Relaxed structures from a DFT study of Hf on Al's site at the top of the slip by [001] on (110) in RuAl (Pm-3m)

They can include metastable forms and reference structures, such as a clean host or a free molecule. Learned potentials proposed many of the starting structures, and made any amorphous part.

A guest at one site (Al59HfRu60, net moment 2.8 μB), relaxed in r2SCAN with the slip held:
120
Lattice="0 8.4377 0 -8.9495 0 0 -1.4916 0 21.4073" pbc="T T T"
Al -7.456 0 1.018
Al -4.479 0 1.017
Al -1.49 0 1.017
Ru -8.949 2.109 1.036
Ru -5.966 2.11 1.035
Ru -2.983 2.109 1.038
Al -7.458 4.219 1.009
Al -4.477 4.219 1.011
Al -1.49 4.219 1.01
Ru -8.949 6.329 1.036
Ru -5.966 6.328 1.035
Ru -2.983 6.328 1.038
Ru -8.947 0 3.119
Ru -5.968 0 3.119
Ru -2.983 0 3.113
Al -7.457 2.109 3.149
Ru -8.947 4.219 3.109
Ru -5.968 4.219 3.109
Ru -2.983 4.219 3.107
Al -7.457 6.328 3.149
Al -4.481 2.109 3.151
Al -1.487 2.109 3.152
Al -4.481 6.329 3.151
Al -1.487 6.328 3.152
Al -7.456 0 5.229
Al -4.481 0 5.215
Al -1.486 0 5.212
Ru -2.984 2.107 5.246
Al -7.457 4.219 5.208
Al -4.481 4.219 5.202
Al -1.486 4.219 5.2
Ru -2.984 6.331 5.246
Ru -8.94 2.106 5.262
Ru -5.976 2.106 5.263
Ru -8.94 6.331 5.262
Ru -5.976 6.332 5.263
Ru -8.951 0 7.344
Ru -5.966 0 7.348
Ru -2.983 0 7.314
Ru -8.952 4.219 7.311
Ru -5.964 4.219 7.314
Ru -2.982 4.219 7.29
Al -7.458 2.118 7.408
Al -4.465 2.111 7.353
Al -1.502 2.11 7.351
Al -7.458 6.319 7.408
Al -4.465 6.327 7.353
Al -1.502 6.328 7.351
Al -4.441 0 9.294
Al -1.522 0 9.292
Al -7.461 4.219 9.283
Al -4.418 4.219 9.27
Al -1.547 4.219 9.269
Hf -7.455 0 9.555
Ru -2.981 2.104 9.614
Ru -9.045 2.187 9.583
Ru -5.875 2.188 9.586
Ru -5.875 6.249 9.586
Ru -9.045 6.25 9.583
Ru -2.981 6.334 9.614
Ru -4.508 0 11.729
Ru -1.46 0 11.728
Ru -7.456 4.219 11.735
Ru -4.454 4.219 11.727
Ru -1.51 4.219 11.726
Al -8.957 2.119 12.045
Al -5.959 2.119 12.047
Al -8.957 6.318 12.045
Al -5.959 6.319 12.047
Ru -7.46 0 12.083
Al -2.983 2.089 12.057
Al -2.983 6.349 12.057
Al -2.983 0 13.968
Ru -7.459 2.114 14.036
Ru -4.471 2.119 14.028
Ru -1.496 2.119 14.028
Al -8.948 4.219 13.961
Al -5.967 4.219 13.959
Al -2.981 4.219 13.976
Ru -7.459 6.323 14.036
Ru -4.471 6.318 14.028
Ru -1.496 6.319 14.028
Al -9.007 0 14.055
Al -5.908 0 14.054
Ru -7.457 0 16.117
Ru -4.456 0 16.119
Ru -1.51 0 16.12
Al -8.953 2.107 16.139
Al -5.963 2.106 16.139
Al -2.984 2.118 16.14
Ru -7.456 4.219 16.086
Ru -4.481 4.219 16.092
Ru -1.487 4.219 16.095
Al -8.953 6.331 16.139
Al -5.963 6.331 16.139
Al -2.984 6.32 16.14
Al -8.953 0 18.213
Al -5.963 0 18.213
Al -2.983 0 18.227
Ru -7.459 2.109 18.239
Ru -4.475 2.112 18.243
Ru -1.49 2.112 18.243
Al -8.946 4.219 18.202
Al -5.968 4.219 18.202
Al -2.985 4.219 18.2
Ru -7.459 6.329 18.239
Ru -4.475 6.326 18.243
Ru -1.49 6.325 18.243
Ru -7.458 0 20.323
Ru -4.476 0 20.327
Ru -1.49 0 20.327
Al -8.948 2.109 20.342
Al -5.967 2.109 20.342
Al -2.983 2.109 20.343
Ru -7.459 4.219 20.316
Ru -4.476 4.219 20.319
Ru -1.492 4.219 20.316
Al -8.948 6.328 20.342
Al -5.967 6.328 20.342
Al -2.983 6.328 20.343

A guest at one site (Al59HfRu60, net moment 4.6 μB), relaxed in r2SCAN with the slip held:
120
Lattice="0 8.4377 0 -8.9495 0 0 -1.4916 0 21.4073" pbc="T T T"
Al -7.459 0.001 1.012
Ru -8.95 2.109 1.022
Ru -5.965 2.109 1.023
Ru -2.983 2.109 1.01
Al -7.459 4.218 1.012
Al -4.475 4.22 1.009
Al -1.492 4.22 1.01
Ru -8.948 6.328 1.033
Ru -5.967 6.328 1.033
Ru -2.983 6.328 1.033
Al -4.475 8.437 1.009
Al -1.492 8.436 1.01
Ru -8.951 0.001 3.112
Ru -5.965 0.001 3.112
Al -7.459 2.109 3.125
Al -4.452 2.109 3.113
Al -1.514 2.109 3.113
Ru -8.951 4.218 3.112
Ru -5.965 4.218 3.112
Ru -2.983 4.224 3.108
Al -7.458 6.328 3.147
Ru -2.983 8.433 3.108
Al -4.476 6.328 3.152
Al -1.49 6.328 3.151
Ru -8.993 2.109 5.198
Ru -5.923 2.109 5.196
Al -7.458 4.223 5.213
Al -4.464 4.23 5.216
Al -1.503 4.23 5.216
Al -7.458 8.433 5.213
Al -4.464 8.427 5.216
Al -1.503 8.427 5.216
Ru -2.983 2.109 5.257
Ru -8.948 6.328 5.257
Ru -5.968 6.328 5.258
Ru -2.983 6.328 5.257
Ru -2.983 0.007 7.342
Ru -2.983 4.212 7.342
Ru -8.979 4.273 7.345
Ru -5.936 4.274 7.345
Ru -8.979 8.383 7.345
Ru -5.936 8.383 7.345
Hf -7.456 2.109 7.358
Al -4.464 2.109 7.384
Al -1.504 2.109 7.385
Al -7.459 6.328 7.389
Al -4.439 6.328 7.385
Al -1.529 6.328 7.384
Al -4.461 0 9.324
Al -1.504 0.003 9.323
Al -7.458 4.242 9.332
Al -4.461 4.219 9.324
Al -1.504 4.216 9.323
Al -7.458 8.414 9.332
Ru -2.985 2.109 9.624
Ru -8.968 6.328 9.621
Ru -5.955 6.328 9.622
Ru -2.981 6.328 9.626
Ru -8.977 2.109 9.665
Ru -5.935 2.109 9.664
Ru -7.455 0.007 11.767
Ru -4.468 0 11.764
Ru -7.455 4.212 11.767
Ru -4.468 4.219 11.764
Ru -1.5 4.22 11.763
Ru -1.5 8.436 11.763
Al -8.953 2.109 12.09
Al -5.965 2.109 12.09
Al -2.982 2.109 12.069
Al -8.95 6.328 12.066
Al -5.966 6.328 12.067
Al -2.984 6.328 12.069
Al -2.982 -0.001 13.987
Ru -7.459 2.109 14.045
Ru -4.472 2.109 14.04
Ru -1.495 2.109 14.041
Al -8.95 4.221 13.981
Al -5.965 4.22 13.984
Al -2.982 4.22 13.987
Ru -7.459 6.328 14.031
Ru -4.476 6.328 14.035
Ru -1.493 6.328 14.034
Al -8.95 8.436 13.981
Al -5.965 8.436 13.984
Ru -7.458 0 16.098
Ru -1.49 -0.001 16.098
Al -8.951 2.109 16.144
Al -5.966 2.109 16.144
Al -2.983 2.109 16.145
Ru -7.458 4.219 16.098
Ru -4.476 4.22 16.099
Ru -1.49 4.219 16.098
Al -8.949 6.328 16.14
Al -5.968 6.328 16.141
Al -2.983 6.328 16.142
Ru -4.476 8.437 16.099
Al -8.949 0 18.203
Al -5.968 0 18.202
Al -2.982 0 18.201
Ru -7.458 2.109 18.239
Ru -4.475 2.109 18.238
Ru -1.49 2.109 18.239
Al -8.949 4.219 18.203
Al -5.968 4.219 18.202
Al -2.982 4.219 18.201
Ru -7.459 6.328 18.241
Ru -4.476 6.328 18.242
Ru -1.491 6.328 18.242
Ru -7.458 -0.001 20.316
Ru -1.492 0 20.316
Al -8.949 2.109 20.335
Al -5.969 2.109 20.33
Al -2.98 2.109 20.33
Ru -7.458 4.22 20.316
Ru -4.475 4.22 20.314
Ru -1.492 4.219 20.316
Al -8.95 6.328 20.34
Al -5.966 6.328 20.342
Al -2.982 6.328 20.342
Ru -4.475 8.437 20.314

A guest at one site (Al59HfRu60, net moment 4.8 μB), relaxed in r2SCAN with the slip held:
120
Lattice="0 8.4377 0 -8.9495 0 0 -1.4916 0 21.4073" pbc="T T T"
Al -7.458 0 0.991
Al -4.452 0 0.977
Al -1.515 0 0.978
Ru -8.95 2.109 1.028
Ru -5.965 2.108 1.028
Ru -2.983 2.114 1.021
Al -7.458 4.219 1.01
Al -4.476 4.219 1.01
Al -1.491 4.219 1.009
Ru -8.95 6.329 1.028
Ru -5.965 6.329 1.028
Ru -2.983 6.324 1.021
Ru -8.994 0 3.055
Ru -5.921 0 3.054
Ru -2.985 0 3.117
Al -7.458 2.122 3.14
Al -4.458 2.12 3.14
Al -1.508 2.119 3.139
Ru -8.953 4.219 3.116
Ru -5.963 4.219 3.115
Ru -2.983 4.219 3.11
Al -7.458 6.316 3.14
Al -4.458 6.318 3.14
Al -1.508 6.319 3.139
Hf -7.458 0 5.223
Al -4.471 0 5.23
Al -1.496 0 5.229
Al -7.457 4.219 5.223
Al -4.434 4.219 5.228
Al -1.532 4.219 5.229
Ru -2.983 2.097 5.272
Ru -8.995 2.162 5.266
Ru -5.921 2.162 5.265
Ru -8.995 6.276 5.266
Ru -5.921 6.276 5.265
Ru -2.983 6.341 5.272
Ru -8.948 4.219 7.345
Ru -5.965 4.219 7.343
Ru -8.984 0 7.402
Ru -5.931 0 7.403
Ru -2.981 0 7.353
Al -7.459 2.115 7.397
Al -4.466 2.115 7.408
Al -1.503 2.116 7.409
Ru -2.983 4.219 7.355
Al -7.459 6.322 7.397
Al -4.466 6.323 7.408
Al -1.503 6.321 7.409
Al -7.458 0 9.336
Al -4.447 0 9.347
Al -1.518 0 9.348
Al -7.455 4.219 9.312
Al -4.485 4.219 9.315
Al -1.482 4.219 9.315
Ru -8.947 2.109 9.628
Ru -5.969 2.107 9.628
Ru -2.984 2.122 9.629
Ru -8.947 6.329 9.628
Ru -5.969 6.331 9.628
Ru -2.984 6.316 9.629
Ru -7.453 0 11.769
Ru -4.479 0 11.775
Ru -1.488 0 11.774
Ru -7.461 4.219 11.752
Ru -4.47 4.219 11.755
Ru -1.496 4.219 11.756
Al -8.949 2.111 12.065
Al -5.967 2.113 12.066
Al -2.984 2.108 12.069
Al -8.949 6.327 12.065
Al -5.967 6.325 12.066
Al -2.984 6.329 12.069
Al -8.947 0 13.982
Al -5.967 0 13.983
Al -2.982 0 13.982
Ru -7.459 2.111 14.03
Ru -4.476 2.11 14.031
Ru -1.491 2.111 14.031
Al -8.95 4.219 13.975
Al -5.965 4.219 13.976
Al -2.983 4.219 13.979
Ru -7.459 6.326 14.03
Ru -4.476 6.327 14.031
Ru -1.491 6.327 14.031
Ru -7.458 0 16.093
Ru -4.475 0 16.091
Ru -1.49 0 16.092
Al -8.949 2.109 16.136
Al -5.967 2.11 16.136
Al -2.983 2.11 16.135
Ru -7.459 4.219 16.091
Ru -4.475 4.219 16.093
Ru -1.49 4.219 16.093
Al -8.949 6.329 16.136
Al -5.967 6.328 16.136
Al -2.983 6.328 16.135
Al -8.949 0 18.194
Al -5.97 0 18.189
Al -2.979 0 18.188
Ru -7.458 2.11 18.235
Ru -4.475 2.11 18.235
Ru -1.491 2.11 18.235
Al -8.949 4.219 18.196
Al -5.968 4.219 18.197
Al -2.982 4.219 18.198
Ru -7.458 6.328 18.235
Ru -4.475 6.328 18.235
Ru -1.491 6.328 18.235
Ru -7.457 0 20.304
Ru -4.475 0 20.291
Ru -1.493 0 20.304
Al -8.949 2.108 20.337
Al -5.968 2.111 20.333
Al -2.981 2.112 20.334
Ru -7.46 4.219 20.311
Ru -4.476 4.219 20.31
Ru -1.489 4.219 20.311
Al -8.949 6.33 20.337
Al -5.968 6.326 20.333
Al -2.981 6.326 20.334

A guest at one site (Al59HfRu60, net moment 4.7 μB), relaxed in r2SCAN with the slip held:
120
Lattice="0 8.4377 0 -8.9495 0 0 -1.4916 0 21.4073" pbc="T T T"
Ru -8.998 2.109 0.972
Ru -5.917 2.109 0.971
Ru -2.983 2.109 1.029
Al -7.458 4.222 1.008
Al -4.461 4.231 0.999
Al -1.506 4.23 0.998
Ru -8.947 6.328 1.035
Ru -5.969 6.328 1.035
Ru -2.983 6.328 1.027
Al -7.458 8.435 1.008
Al -4.461 8.426 0.999
Al -1.506 8.426 0.998
Ru -2.983 0.012 3.122
Hf -7.458 2.109 3.148
Ru -2.983 4.207 3.122
Ru -8.996 4.274 3.123
Ru -5.92 4.274 3.125
Ru -8.996 8.383 3.123
Ru -5.92 8.383 3.125
Al -4.471 2.109 3.16
Al -1.496 2.109 3.16
Al -7.458 6.328 3.163
Al -4.432 6.328 3.161
Al -1.534 6.328 3.16
Al -7.458 4.231 5.242
Al -4.458 4.228 5.247
Al -1.507 4.228 5.246
Al -7.458 8.426 5.242
Al -4.458 8.429 5.247
Al -1.507 8.428 5.246
Ru -8.992 2.109 5.333
Ru -5.925 2.109 5.333
Ru -2.983 2.109 5.278
Ru -8.952 6.328 5.277
Ru -5.963 6.328 5.277
Ru -2.983 6.328 5.284
Ru -8.95 0.001 7.349
Ru -5.965 0.001 7.349
Ru -8.95 4.218 7.349
Ru -5.965 4.218 7.349
Al -7.459 2.109 7.413
Al -4.456 2.109 7.428
Al -1.512 2.109 7.429
Ru -2.982 4.224 7.359
Al -7.459 6.328 7.395
Al -4.478 6.328 7.398
Al -1.489 6.328 7.398
Ru -2.982 8.433 7.359
Al -7.458 0.001 9.312
Al -7.458 4.218 9.312
Al -4.478 4.221 9.319
Al -1.488 4.222 9.319
Al -4.478 8.435 9.319
Al -1.488 8.435 9.319
Ru -8.95 2.109 9.626
Ru -5.968 2.109 9.627
Ru -2.984 2.109 9.632
Ru -8.942 6.328 9.623
Ru -5.972 6.328 9.623
Ru -2.984 6.328 9.623
Ru -7.459 0 11.752
Ru -4.475 0 11.756
Ru -1.49 0 11.756
Ru -7.459 4.219 11.752
Ru -4.475 4.219 11.756
Ru -1.49 4.218 11.756
Al -8.949 2.109 12.06
Al -5.967 2.109 12.061
Al -2.983 2.109 12.065
Al -8.95 6.328 12.061
Al -5.967 6.328 12.061
Al -2.983 6.328 12.062
Al -8.948 0 13.973
Al -5.967 0 13.972
Al -2.982 0 13.973
Ru -7.459 2.109 14.023
Ru -4.476 2.109 14.024
Ru -1.491 2.109 14.023
Al -8.948 4.219 13.973
Al -5.967 4.219 13.972
Al -2.982 4.219 13.973
Ru -7.459 6.328 14.026
Ru -4.476 6.328 14.026
Ru -1.492 6.328 14.026
Ru -1.491 0 16.088
Al -8.949 2.109 16.127
Al -5.971 2.109 16.123
Al -2.98 2.109 16.122
Ru -7.458 4.22 16.087
Ru -4.475 4.22 16.086
Ru -1.491 4.219 16.088
Al -8.95 6.328 16.131
Al -5.967 6.328 16.133
Al -2.983 6.328 16.134
Ru -7.458 8.437 16.087
Ru -4.475 8.437 16.086
Al -8.949 0.001 18.193
Ru -7.458 2.109 18.223
Ru -4.474 2.109 18.21
Ru -1.492 2.109 18.223
Al -8.949 4.217 18.193
Al -5.968 4.22 18.191
Al -2.982 4.221 18.192
Ru -7.46 6.328 18.233
Ru -4.475 6.328 18.234
Ru -1.49 6.328 18.234
Al -5.968 8.436 18.191
Al -2.982 8.436 18.192
Ru -7.459 0.001 20.308
Ru -1.491 0 20.307
Al -8.949 2.109 20.318
Al -5.945 2.109 20.299
Al -3.004 2.109 20.3
Ru -7.459 4.218 20.308
Ru -4.475 4.224 20.301
Ru -1.491 4.219 20.307
Al -8.949 6.328 20.337
Al -5.969 6.328 20.338
Al -2.981 6.328 20.338
Ru -4.475 8.433 20.301

A guest at one site (Al59HfRu60, net moment 4.7 μB), relaxed in r2SCAN with the slip held:
120
Lattice="0 8.4377 0 -8.9495 0 0 -1.4916 0 21.4073" pbc="T T T"
Hf -7.458 0 1.029
Al -4.47 0 1.016
Al -1.497 0 1.015
Ru -2.983 2.097 1.041
Ru -8.996 2.164 1.04
Ru -5.92 2.164 1.039
Al -7.458 4.219 1.016
Al -4.435 4.219 1.018
Al -1.533 4.219 1.016
Ru -8.996 6.274 1.04
Ru -5.92 6.274 1.039
Ru -2.983 6.34 1.041
Ru -2.982 0 3.129
Ru -8.947 4.219 3.127
Ru -5.968 4.219 3.128
Ru -2.982 4.219 3.134
Ru -9 0 3.193
Ru -5.917 0 3.193
Al -7.458 2.113 3.17
Al -4.461 2.122 3.179
Al -1.506 2.122 3.179
Al -7.458 6.325 3.17
Al -4.461 6.316 3.179
Al -1.506 6.316 3.179
Al -7.457 4.219 5.236
Al -4.476 4.219 5.232
Al -1.49 4.219 5.232
Al -7.458 0 5.253
Al -4.451 0 5.27
Al -1.514 0 5.271
Ru -8.949 2.109 5.28
Ru -5.968 2.109 5.281
Ru -2.984 2.114 5.287
Ru -8.949 6.328 5.28
Ru -5.968 6.329 5.281
Ru -2.984 6.324 5.287
Ru -8.95 4.219 7.344
Ru -5.965 4.219 7.344
Ru -2.982 4.219 7.345
Ru -8.949 0 7.354
Ru -5.966 0 7.353
Ru -2.983 0 7.366
Al -7.459 2.11 7.396
Al -4.476 2.11 7.398
Al -1.492 2.109 7.399
Al -7.459 6.328 7.396
Al -4.476 6.328 7.398
Al -1.492 6.328 7.399
Al -7.458 0 9.314
Al -4.478 0 9.32
Al -1.488 0 9.32
Al -7.458 4.219 9.308
Al -4.475 4.219 9.308
Al -1.491 4.219 9.31
Ru -8.949 2.11 9.618
Ru -5.967 2.111 9.618
Ru -2.984 2.111 9.619
Ru -8.949 6.327 9.618
Ru -5.967 6.327 9.618
Ru -2.984 6.326 9.619
Ru -7.457 0 11.75
Ru -7.458 4.219 11.747
Ru -4.474 4.219 11.747
Ru -1.494 4.219 11.749
Ru -4.477 0 11.752
Ru -1.488 0 11.753
Al -8.949 2.111 12.055
Al -5.967 2.111 12.056
Al -2.984 2.109 12.056
Al -8.949 6.327 12.055
Al -5.967 6.327 12.056
Al -2.984 6.329 12.056
Al -8.948 0 13.966
Al -5.97 0 13.962
Al -2.979 0 13.961
Ru -7.459 2.111 14.019
Ru -4.475 2.11 14.02
Ru -1.492 2.11 14.019
Al -8.95 4.219 13.967
Al -5.966 4.219 13.968
Al -2.982 4.219 13.969
Ru -7.459 6.327 14.019
Ru -4.475 6.328 14.02
Ru -1.492 6.328 14.019
Ru -7.458 0 16.076
Ru -4.474 0 16.065
Ru -1.492 0 16.077
Al -8.95 2.108 16.128
Al -5.968 2.111 16.125
Al -2.981 2.111 16.126
Ru -7.459 4.219 16.084
Ru -4.475 4.219 16.083
Ru -1.49 4.219 16.084
Al -8.95 6.33 16.128
Al -5.968 6.327 16.125
Al -2.981 6.326 16.126
Al -8.95 0 18.176
Al -5.949 0 18.16
Al -3 0 18.162
Ru -7.458 2.11 18.229
Ru -4.475 2.112 18.222
Ru -1.491 2.111 18.229
Al -8.949 4.219 18.193
Al -5.967 4.219 18.193
Al -2.983 4.219 18.193
Ru -7.458 6.328 18.229
Ru -4.475 6.325 18.222
Ru -1.491 6.327 18.229
Ru -7.414 0 20.254
Ru -4.476 0 20.309
Ru -1.535 0 20.256
Al -8.949 2.119 20.331
Al -5.951 2.119 20.325
Al -2.998 2.119 20.325
Ru -7.455 4.219 20.313
Ru -4.476 4.219 20.305
Ru -1.495 4.219 20.313
Al -8.949 6.319 20.331
Al -5.951 6.318 20.325
Al -2.998 6.319 20.325
